Relaxed structures: In0.25Ga0.75As/Al0.5Ga0.5As0.75Sb0.25 on GaAs(001)

Each layer is strained to the substrate's lattice, and an alloy is one quasirandom cell.

A superlattice of the two layers (Al12As43Ga29In7Sb5), relaxed in r2SCAN:
96
Lattice="7.9917 0 0 0 7.9917 0 0 0 35.2734" pbc="T T T"
In 7.933 0.006 0.63
Ga 4.01 4.002 0.706
Ga 7.959 3.992 0.672
Ga 4.05 7.983 0.669
As 1.979 3.999 2.029
As 2.081 7.987 2.058
As 5.993 3.992 2.179
As 5.911 0.007 2.258
Ga 5.981 5.979 3.638
In 2.005 2.004 3.662
Ga 5.976 2.016 3.672
In 2.001 5.987 3.668
As 4.081 2.005 5.207
As 7.899 1.995 5.189
As 4.103 5.985 5.173
As 7.877 5.995 5.163
Ga 4.042 4.011 6.587
Ga 7.937 4.01 6.591
Ga 4.047 7.974 6.593
Ga 7.938 7.977 6.596
As 2.007 4.08 7.927
As 1.999 7.904 7.947
As 5.991 0.002 8.08
As 5.975 3.995 8.062
In 2.022 2.008 9.484
Ga 5.977 2.008 9.483
Ga 2.02 5.979 9.461
Ga 5.983 5.985 9.475
As 7.885 2.08 10.948
As 7.984 5.917 10.851
As 4.019 6 10.934
As 4.109 1.989 11.033
Ga 4.057 4.018 12.393
Ga 7.922 4.023 12.385
Ga 4.058 7.968 12.426
In 7.941 7.968 12.434
As 1.991 4.001 13.671
As 2.104 7.989 13.836
As 5.99 4.024 13.93
As 5.902 7.975 14.041
Ga 5.971 2.028 15.403
In 2.018 2.063 15.369
In 2.015 5.93 15.377
Ga 5.97 5.972 15.439
As 4.076 2.044 16.944
As 7.91 2.031 16.899
As 7.914 5.967 16.911
As 4.068 5.948 16.957
Al 0.053 0.002 18.259
Al 3.943 0.001 18.283
Ga 4.049 3.995 18.424
Al 7.953 4 18.366
As 1.99 0.004 19.737
As 1.988 3.995 19.752
As 6.018 3.996 19.886
Sb 6.002 7.985 19.858
Al 1.984 2.002 21.173
Ga 1.999 5.99 21.185
Ga 6.006 2.074 21.375
Ga 5.999 5.91 21.389
As 0.068 2.014 22.71
As 3.929 2.013 22.657
As 0.071 5.979 22.711
As 3.933 5.981 22.705
Al 0.114 0 24.115
Ga 3.913 0.027 24.092
Ga 0.109 3.999 24.149
Ga 3.893 3.972 24.106
As 2.019 0.024 25.636
Sb 5.988 0.026 25.643
As 2.022 3.971 25.639
Sb 5.976 3.968 25.649
Al 2.081 5.981 27.006
Al 2.007 2.011 27.107
Ga 5.881 5.997 27.23
Al 5.998 1.991 27.344
As 3.928 2.003 28.64
Sb 0.05 5.981 28.64
As 3.904 5.983 28.631
As 0.079 2.022 28.652
Al 3.863 7.988 30.043
Al 0.147 0.102 30.14
Ga 3.952 3.994 30.087
Al 0.029 3.906 30.212
As 5.946 3.972 31.527
Sb 5.974 0.011 31.564
As 2.037 3.973 31.612
As 2.036 0.016 31.665
Ga 5.973 5.881 33.038
Al 2.043 2.02 33.082
Ga 5.934 2.098 33.076
Ga 2.024 5.962 33.052
As 7.973 2.116 34.405
As 7.974 5.88 34.414
As 4.02 5.97 34.515
As 4.005 2.017 34.557
